Relaxed structures: F-43m ScPdSb(100) on P4mm BaTiO3(100)

4 cells of ScPdSb(100) on 5 of BaTiO3(100), with [01-1] along [02-1]; the film is strained by +0.9% and −0.7% in the plane and +0.0% along its normal. The learned potential PET-MAD placed the film on the substrate, for up to three pairs of terminations. DFT then relaxed up to 6 Å on each side of the interface, with the rest of the substrate held and the rest of the film rigid, and the same atoms of each slab alone.

The interface (25 Ba, 75 O, 28 Pd, 28 Sb, 28 Sc and 25 Ti atoms), relaxed in r2SCAN+rVV10:
209
Lattice="-7.9523 4.0379 0 -3.9762 -8.0758 0 0 0 56" pbc="T T F"
O -5.971 -6.108 7.434
O -9.947 -2.07 7.434
O -5.971 -2.07 7.434
O -1.995 -2.07 7.434
O -5.971 1.968 7.434
Ba -3.967 -8.055 7.479
Ba -7.943 -4.018 7.479
Ba -3.967 -4.018 7.479
Ba -7.943 0.02 7.479
Ba -3.966 0.02 7.479
O -3.985 -6.096 9.345
Ti -5.949 -6.001 9.327
O -9.943 -4.107 9.337
O -5.966 -4.107 9.337
O -7.961 -2.058 9.345
O -3.985 -2.058 9.345
Ti -9.925 -1.964 9.327
Ti -5.949 -1.964 9.327
Ti -1.972 -1.964 9.327
O -9.943 -0.069 9.337
O -5.966 -0.069 9.337
O -1.99 -0.069 9.337
O -7.961 1.98 9.345
O -3.985 1.98 9.345
Ti -5.949 2.074 9.327
Ba -3.973 -8.062 11.385
O -5.966 -6.103 11.374
Ba -7.949 -4.024 11.385
Ba -3.973 -4.024 11.385
O -9.943 -2.065 11.374
O -5.966 -2.065 11.374
O -1.99 -2.065 11.374
Ba -7.949 0.014 11.385
Ba -3.973 0.014 11.385
O -5.966 1.973 11.374
O -3.976 -6.101 13.345
Ti -5.964 -5.989 13.345
O -9.94 -4.123 13.345
O -5.964 -4.123 13.345
O -7.952 -2.064 13.345
O -3.976 -2.063 13.345
Ti -9.94 -1.951 13.345
Ti -5.964 -1.951 13.345
Ti -1.988 -1.951 13.345
O -9.94 -0.085 13.345
O -5.964 -0.085 13.345
O -1.988 -0.085 13.345
O -7.952 1.974 13.345
O -3.976 1.974 13.345
Ti -5.964 2.087 13.345
Ba -3.976 -8.063 15.333
O -5.964 -6.101 15.333
Ba -7.952 -4.025 15.333
Ba -3.976 -4.025 15.333
O -9.94 -2.064 15.333
O -5.964 -2.063 15.333
O -1.988 -2.063 15.333
Ba -7.952 0.013 15.333
Ba -3.976 0.013 15.333
O -5.964 1.974 15.333
O -3.976 -6.101 17.321
Ti -5.964 -5.989 17.321
O -9.94 -4.123 17.321
O -5.964 -4.123 17.321
O -7.952 -2.064 17.321
O -3.976 -2.063 17.321
Ti -9.94 -1.951 17.321
Ti -5.964 -1.951 17.321
Ti -1.988 -1.951 17.321
O -9.94 -0.085 17.321
O -5.964 -0.085 17.321
O -1.988 -0.085 17.321
O -7.952 1.974 17.321
O -3.976 1.974 17.321
Ti -5.964 2.087 17.321
Ba -3.976 -8.063 19.309
O -5.964 -6.101 19.309
Ba -7.952 -4.025 19.309
Ba -3.976 -4.025 19.309
O -9.94 -2.064 19.309
O -5.964 -2.063 19.309
O -1.988 -2.063 19.309
Ba -7.952 0.013 19.309
Ba -3.976 0.013 19.309
O -5.964 1.974 19.309
Ti -5.958 -5.995 21.242
Ti -5.96 -1.973 21.228
O -3.976 -6.094 21.293
O -9.949 -4.132 21.305
O -5.986 -4.115 21.307
O -7.95 -2.077 21.323
O -3.997 -2.077 21.29
Ti -1.965 -1.957 21.266
Ti -9.946 -1.948 21.26
O -9.941 -0.094 21.302
O -5.972 -0.097 21.321
O -1.977 -0.097 21.298
O -7.963 1.96 21.329
O -3.988 1.955 21.301
Ti -5.943 2.077 21.265
O -5.948 -6.141 23.23
Ba -11.885 -4.027 23.301
Ba -8.013 -4.04 23.304
Ba -4.016 -3.998 23.261
O -9.965 -2.051 23.348
O -2.062 -2.077 23.324
Ba -3.948 -0.063 23.266
Ba -7.935 -0.03 23.257
O -5.909 -2.083 23.386
O -5.927 2.024 23.366
Ti -5.997 -5.996 25.072
O -6.071 -4.194 25.114
O -7.903 1.934 25.111
O -3.996 -6.104 25.22
Ti -6.137 -2.073 25.241
Ti -1.673 -1.967 25.223
Ti -10.137 -1.654 25.237
O -1.982 -0.101 25.18
O -3.928 1.851 25.155
O -2.112 -3.914 25.318
O -8.058 -2.073 25.26
O -6.027 -0.163 25.268
Ti -5.801 1.73 25.267
O -4.521 -2.289 26.188
O -9.933 -4.889 26.367
Pd -3.01 -0.404 27.11
Pd -8.887 -2.654 27.206
Sc -4.171 -2.789 28.087
Sc -10.06 -4.865 28.327
Sb -3.083 -5.771 28.484
Sb -1.095 -1.788 28.461
Sc -7.995 -0.601 28.509
Sc -5.996 -6.716 28.644
Sb -6.931 -3.86 28.571
Sb -5.089 0.347 28.552
Pd -4.056 -7.828 30.089
Pd -2.091 -3.773 30.055
Pd -6.041 -1.73 30.061
Pd -8.044 -5.792 30.169
Sc -3.067 -5.79 31.626
Sb -4.062 -2.761 31.632
Sc -1.099 -1.758 31.619
Sb -6.04 -6.806 31.706
Sb -10.034 -4.777 31.672
Sc -7.038 -3.745 31.653
Sb -8.046 -0.738 31.653
Sc -5.065 0.262 31.653
Pd -5.062 -4.778 33.229
Pd -9.039 -2.759 33.229
Pd -3.074 -0.74 33.229
Pd -7.05 1.279 33.229
Sc -6.057 -6.797 34.811
Sb -3.075 -5.786 34.819
Sc -10.033 -4.778 34.811
Sb -7.051 -3.767 34.819
Sc -4.069 -2.759 34.811
Sb -1.087 -1.748 34.819
Sc -8.045 -0.74 34.811
Sb -5.063 0.271 34.819
Pd -4.068 -7.806 36.394
Pd -8.044 -5.788 36.394
Pd -2.08 -3.769 36.394
Pd -6.056 -1.75 36.394
Sb -6.057 -6.796 37.984
Sc -3.075 -5.787 37.975
Sb -10.033 -4.777 37.984
Sc -7.051 -3.768 37.975
Sb -4.069 -2.758 37.984
Sc -1.087 -1.749 37.975
Sb -8.045 -0.739 37.984
Sc -5.063 0.269 37.975
Pd -5.062 -4.778 39.558
Pd -9.039 -2.759 39.558
Pd -3.074 -0.74 39.558
Pd -7.05 1.279 39.558
Sc -6.057 -6.797 41.14
Sb -3.075 -5.786 41.148
Sc -10.033 -4.778 41.14
Sb -7.051 -3.767 41.148
Sc -4.069 -2.759 41.14
Sb -1.087 -1.748 41.148
Sc -8.045 -0.74 41.14
Sb -5.063 0.271 41.148
Pd -4.068 -7.806 42.723
Pd -8.044 -5.788 42.723
Pd -2.08 -3.769 42.723
Pd -6.056 -1.75 42.723
Sb -6.059 -6.797 44.284
Sc -3.076 -5.79 44.305
Sb -10.034 -4.779 44.283
Sc -7.049 -3.766 44.304
Sb -4.07 -2.76 44.283
Sc -1.085 -1.747 44.304
Sb -8.047 -0.74 44.284
Sc -5.064 0.266 44.305
Pd -5.064 -4.78 45.842
Pd -9.04 -2.763 45.841
Pd -3.075 -0.744 45.841
Pd -7.053 1.277 45.842
Sc -5.989 -6.837 47.364
Sc -10.107 -4.739 47.365
Sc -4.143 -2.72 47.365
Sc -7.977 -0.781 47.364
Sb -3.136 -5.911 47.53
Sb -6.997 -3.655 47.535
Sb -1.033 -1.636 47.535
Sb -5.124 0.146 47.53
Pd -8.048 -5.799 48.624
Pd -2.084 -3.78 48.624

The strained slab of F-43m ScPdSb(100) alone (28 Pd, 28 Sb and 28 Sc atoms), relaxed in r2SCAN+rVV10:
84
Lattice="-7.9523 4.0379 0 -3.9762 -8.0758 0 0 0 34.56" pbc="T T F"
Pd -9.046 -2.768 6.613
Pd -3.082 -0.749 6.613
Sb -3.208 -5.732 7.73
Sb -6.933 -3.844 7.73
Sb -0.968 -1.825 7.73
Sb -5.197 0.325 7.73
Sc -6.045 -6.76 7.886
Sc -10.06 -4.834 7.887
Sc -4.095 -2.815 7.887
Sc -8.033 -0.703 7.886
Pd -4.077 -7.816 9.422
Pd -8.053 -5.798 9.425
Pd -2.089 -3.779 9.425
Pd -6.065 -1.759 9.422
Sc -3.083 -5.799 10.941
Sc -7.062 -3.777 10.941
Sc -1.097 -1.758 10.941
Sc -5.071 0.257 10.941
Sb -6.066 -6.81 10.985
Sb -10.042 -4.787 10.985
Sb -4.078 -2.768 10.985
Sb -8.055 -0.753 10.985
Pd -5.073 -4.79 12.535
Pd -9.049 -2.771 12.535
Pd -3.085 -0.752 12.535
Pd -7.061 1.267 12.535
Sc -6.067 -6.808 14.117
Sb -3.086 -5.798 14.125
Sc -10.044 -4.789 14.117
Sb -7.062 -3.779 14.125
Sc -4.079 -2.771 14.117
Sb -1.098 -1.76 14.125
Sc -8.055 -0.752 14.117
Sb -5.074 0.259 14.125
Pd -4.079 -7.818 15.7
Pd -8.055 -5.799 15.7
Pd -2.091 -3.78 15.7
Pd -6.067 -1.761 15.7
Sb -6.068 -6.807 17.29
Sc -3.085 -5.799 17.281
Sb -10.044 -4.788 17.29
Sc -7.061 -3.78 17.281
Sb -4.08 -2.769 17.29
Sc -1.097 -1.761 17.281
Sb -8.056 -0.75 17.29
Sc -5.073 0.258 17.281
Pd -5.073 -4.79 18.864
Pd -9.049 -2.771 18.864
Pd -3.085 -0.752 18.864
Pd -7.061 1.267 18.864
Sc -6.067 -6.808 20.446
Sc -10.044 -4.789 20.446
Sc -4.079 -2.771 20.446
Sc -8.055 -0.752 20.446
Sb -3.086 -5.798 20.454
Sb -7.062 -3.779 20.454
Sb -1.098 -1.76 20.454
Sb -5.074 0.259 20.454
Pd -4.079 -7.818 22.029
Pd -8.055 -5.799 22.029
Pd -2.091 -3.78 22.029
Pd -6.067 -1.761 22.029
Sb -6.07 -6.809 23.59
Sc -3.087 -5.802 23.611
Sb -10.045 -4.791 23.589
Sc -7.06 -3.778 23.609
Sb -4.081 -2.772 23.589
Sc -1.096 -1.759 23.609
Sb -8.058 -0.752 23.59
Sc -5.075 0.255 23.611
Pd -5.075 -4.792 25.148
Pd -9.05 -2.775 25.146
Pd -3.086 -0.756 25.146
Pd -7.063 1.265 25.148
Sc -5.999 -6.849 26.67
Sc -10.118 -4.75 26.671
Sc -4.154 -2.731 26.671
Sc -7.987 -0.792 26.67
Sb -3.147 -5.923 26.836
Sb -7.008 -3.666 26.841
Sb -1.044 -1.647 26.841
Sb -5.135 0.134 26.836
Pd -8.059 -5.811 27.93
Pd -2.095 -3.792 27.93

The interface (25 Ba, 75 O, 28 Pd, 28 Sb, 28 Sc and 25 Ti atoms), relaxed in r2SCAN+rVV10:
209
Lattice="-7.9523 4.0379 0 -3.9762 -8.0758 0 0 0 56" pbc="T T F"
O -3.88 -6.147 7.147
O -7.856 -2.109 7.147
O -3.88 -2.109 7.147
O -7.856 1.929 7.147
O -3.88 1.929 7.147
O -9.894 -4.188 7.169
O -5.917 -4.189 7.169
O -9.893 -0.151 7.169
O -5.917 -0.151 7.169
O -1.941 -0.151 7.169
Ti -6.04 -5.98 7.279
Ti -10.016 -1.942 7.279
Ti -6.04 -1.942 7.279
Ti -2.064 -1.942 7.279
Ti -6.04 2.096 7.279
Ba -7.971 -4.029 9.08
Ba -3.995 -4.029 9.08
Ba -7.971 0.009 9.08
Ba -3.995 0.009 9.08
Ba -0.019 0.009 9.08
O -5.942 -6.109 9.159
O -9.918 -2.072 9.159
O -5.942 -2.072 9.159
O -1.966 -2.072 9.159
O -5.942 1.966 9.159
O -3.928 -6.114 11.147
O -9.921 -4.141 11.149
O -5.945 -4.141 11.149
O -7.904 -2.076 11.147
O -3.928 -2.076 11.147
O -9.921 -0.103 11.149
O -5.945 -0.103 11.149
O -1.969 -0.103 11.149
O -7.904 1.962 11.147
O -3.928 1.962 11.147
Ti -6.033 -5.975 11.164
Ti -10.009 -1.937 11.164
Ti -6.033 -1.937 11.164
Ti -2.057 -1.937 11.164
Ti -6.033 2.101 11.164
Ba -3.976 -8.063 13.132
O -5.964 -6.101 13.132
Ba -7.952 -4.025 13.132
Ba -3.976 -4.025 13.132
O -9.94 -2.064 13.132
O -5.964 -2.063 13.132
O -1.988 -2.063 13.132
Ba -7.952 0.013 13.132
Ba -3.976 0.013 13.132
O -5.964 1.974 13.132
O -3.976 -6.101 15.12
Ti -5.964 -5.989 15.12
O -9.94 -4.123 15.12
O -5.964 -4.123 15.12
O -7.952 -2.064 15.12
O -3.976 -2.063 15.12
Ti -9.94 -1.951 15.12
Ti -5.964 -1.951 15.12
Ti -1.988 -1.951 15.12
O -9.94 -0.085 15.12
O -5.964 -0.085 15.12
O -1.988 -0.085 15.12
O -7.952 1.974 15.12
O -3.976 1.974 15.12
Ti -5.964 2.087 15.12
Ba -3.976 -8.063 17.109
O -5.964 -6.101 17.109
Ba -7.952 -4.025 17.109
Ba -3.976 -4.025 17.109
O -9.94 -2.064 17.109
O -5.964 -2.063 17.109
O -1.988 -2.063 17.109
Ba -7.952 0.013 17.109
Ba -3.976 0.013 17.109
O -5.964 1.974 17.109
O -3.976 -6.101 19.097
Ti -5.964 -5.989 19.097
O -9.94 -4.123 19.097
O -5.964 -4.123 19.097
O -7.952 -2.064 19.097
O -3.976 -2.063 19.097
Ti -9.94 -1.951 19.097
Ti -5.964 -1.951 19.097
Ti -1.988 -1.951 19.097
O -9.94 -0.085 19.097
O -5.964 -0.085 19.097
O -1.988 -0.085 19.097
O -7.952 1.974 19.097
O -3.976 1.974 19.097
Ti -5.964 2.087 19.097
O -5.963 -6.097 21.124
Ba -11.916 -4.043 21.065
Ba -7.965 -4.017 21.065
Ba -3.956 -4.018 21.066
O -9.953 -2.071 21.063
O -5.961 -2.084 21.052
O -1.984 -2.054 21.053
Ba -7.955 0.01 21.061
Ba -3.994 -0.003 21.065
O -5.947 1.975 21.067
Ti -5.965 -6.018 23.046
O -3.985 -6.11 23.129
O -9.93 -4.11 23.095
O -5.952 -4.142 23.115
O -7.95 -2.069 23.068
O -3.966 -2.057 23.067
Ti -9.935 -1.981 23.13
Ti -5.973 -1.98 23.115
Ti -2.001 -1.941 23.119
O -9.946 -0.078 23.09
O -5.958 -0.076 23.087
O -1.993 -0.04 23.112
O -7.942 1.99 23.065
O -3.954 1.971 23.136
Ti -5.98 2.077 23.126
Ba -7.967 0.014 24.929
Ba -7.937 -4.052 25.017
Ba -11.92 -4.026 25.016
Ba -3.922 -4.007 24.993
O -9.907 -2.075 25.007
O -5.947 -2.103 24.962
O -1.988 -2.043 24.97
Ba -4.048 -0.009 25.001
O -5.989 1.969 25.012
O -5.956 -6.107 25.173
Pd -5.907 -6.158 27.276
Pd -7.872 -0.149 27.934
Sb -3.88 -7.231 28.74
Sb -7.935 -5.144 28.748
Sb -2.125 -3.086 28.734
Sb -5.673 -1.244 28.729
Sc -4.94 -4.239 28.891
Sc -8.973 -2.293 28.898
Sc -2.872 -0.074 28.879
Sc -6.808 2.026 28.88
Pd -2.936 -5.205 30.432
Pd -6.892 -3.174 30.427
Pd -0.925 -1.14 30.419
Pd -4.882 0.886 30.423
Sc -1.925 -3.172 31.936
Sc -5.889 -1.144 31.936
Sc -3.913 -7.214 31.958
Sc -7.881 -5.182 31.956
Sb -4.906 -4.179 31.999
Sb -8.877 -2.155 31.982
Sb -2.911 -0.139 31.993
Sb -6.891 1.873 31.975
Pd -5.896 -6.197 33.538
Pd -9.872 -4.178 33.538
Pd -3.908 -2.16 33.538
Pd -7.884 -0.141 33.538
Sb -3.909 -7.205 35.129
Sb -7.885 -5.186 35.129
Sc -4.902 -4.178 35.12
Sb -1.921 -3.168 35.129
Sc -8.878 -2.159 35.12
Sb -5.897 -1.149 35.129
Sc -2.914 -0.14 35.12
Sc -6.89 1.879 35.12
Pd -2.914 -5.188 36.703
Pd -6.89 -3.169 36.703
Pd -0.926 -1.15 36.703
Pd -4.902 0.869 36.703
Sc -3.908 -7.207 38.285
Sc -7.884 -5.188 38.285
Sb -4.903 -4.177 38.293
Sc -1.92 -3.169 38.285
Sb -8.879 -2.158 38.293
Sc -5.896 -1.15 38.285
Sb -2.914 -0.139 38.293
Sb -6.891 1.88 38.293
Pd -5.896 -6.197 39.868
Pd -9.872 -4.178 39.868
Pd -3.908 -2.16 39.868
Pd -7.884 -0.141 39.868
Sc -4.902 -4.178 41.45
Sc -8.878 -2.159 41.45
Sc -2.914 -0.14 41.45
Sc -6.89 1.879 41.45
Sb -3.909 -7.205 41.458
Sb -7.885 -5.186 41.458
Sb -1.921 -3.168 41.458
Sb -5.897 -1.149 41.458
Pd -2.914 -5.188 43.032
Pd -6.89 -3.169 43.032
Pd -0.926 -1.15 43.032
Pd -4.902 0.869 43.032
Sc -3.907 -7.204 44.613
Sc -7.886 -5.191 44.614
Sb -4.905 -4.178 44.593
Sc -1.922 -3.172 44.614
Sb -8.88 -2.161 44.593
Sc -5.895 -1.148 44.613
Sb -2.915 -0.142 44.593
Sb -6.893 1.878 44.593
Pd -5.897 -6.202 46.15
Pd -9.874 -4.18 46.152
Pd -3.91 -2.161 46.152
Pd -7.885 -0.145 46.15
Sc -4.834 -4.219 47.673
Sc -8.953 -2.12 47.674
Sc -2.988 -0.101 47.674
Sc -6.822 1.838 47.673
Sb -3.855 -7.093 47.844
Sb -7.946 -5.312 47.84
Sb -1.981 -3.293 47.84
Sb -5.843 -1.036 47.844
Pd -6.894 -3.18 48.934
Pd -0.93 -1.161 48.934
